Relaxed surfaces of BLiO2 (P41212)

Miller indices refer to the conventional cell with roughly a = 4.4 Å, c = 5.8 Å. A slab's termination, or an adsorbate's site, needn't be the most stable one. Unless it was free, the lattice is the bulk crystal's, which may come from another functional.

A (100) slab (12 B, 12 Li and 24 O atoms), relaxed in r2SCAN:
48
Lattice="4.4234 0 0 0 5.9231 0 0 0 26.0795" pbc="T T F"
Li 3.566 4.53 6.995
O 1.013 4.749 7.029
O 0.596 1.229 7.536
O 2.851 0.29 7.627
Li 1.294 3.035 7.633
B 3.666 1.381 7.676
B 1.328 5.841 7.779
O 3.22 2.679 7.964
O 1.201 5.655 9.295
B 3.028 3.001 9.474
O 1.584 3.242 9.638
Li 3.052 5.873 9.609
O 3.792 4.168 9.841
Li 0.909 1.489 9.927
B 0.835 4.447 10.002
O 3.404 1.76 10.187
O 1.004 4.7 11.479
B 3.578 1.479 11.66
Li 3.534 4.433 11.749
O 0.615 1.205 11.851
O 2.829 0.265 12.002
Li 1.311 2.955 12.156
B 1.365 5.913 12.202
O 3.214 2.685 12.407
O 1.21 5.647 13.673
B 3.059 2.952 13.877
Li 3.113 5.917 13.924
O 1.594 3.227 14.078
O 3.808 4.166 14.228
Li 0.89 1.471 14.33
B 0.845 4.441 14.419
O 3.419 1.738 14.6
O 1.019 4.721 15.893
B 3.589 1.485 16.077
O 0.632 1.207 16.239
Li 3.514 4.451 16.153
O 2.839 0.28 16.442
Li 1.371 2.911 16.47
B 1.395 0.039 16.606
O 3.222 2.694 16.785
O 1.203 5.641 18.115
B 3.095 2.879 18.301
Li 3.13 0.073 18.446
B 0.758 4.343 18.403
O 1.573 3.252 18.453
O 3.827 4.191 18.543
Li 0.858 1.568 19.084
O 3.41 1.787 19.05

A (001) slab (8 B, 8 Li and 16 O atoms), relaxed in r2SCAN:
32
Lattice="4.4234 0 0 0 4.4234 0 0 0 24.9678" pbc="T T F"
O 3.264 3.9 7.003
Li 1.285 3.648 7.055
B 3.666 0.565 7.634
O 0.595 0.963 7.628
O 2.84 1.249 8.548
Li 3.194 3.036 8.716
B 1.35 1.395 8.803
O 1.186 2.855 9.026
O 1.014 0.643 10.014
B 0.843 3.591 10.246
Li 3.516 0.895 10.311
O 3.797 3.412 10.52
O 1.587 3.228 11.458
B 3.051 3.063 11.732
Li 1.315 1.331 11.759
O 3.23 1.603 12.027
O 3.406 3.815 12.94
B 3.584 0.851 13.236
Li 0.897 3.543 13.208
O 0.625 1.016 13.51
O 2.838 1.2 14.448
B 1.369 1.38 14.722
Li 3.119 3.106 14.657
O 1.197 2.855 14.954
O 1.026 0.643 15.942
B 0.861 3.607 16.164
Li 3.441 0.824 16.252
O 3.796 3.46 16.42
B 2.969 2.777 17.334
O 1.616 3.174 17.34
Li 0.926 1.436 17.913
O 3.372 1.688 17.965
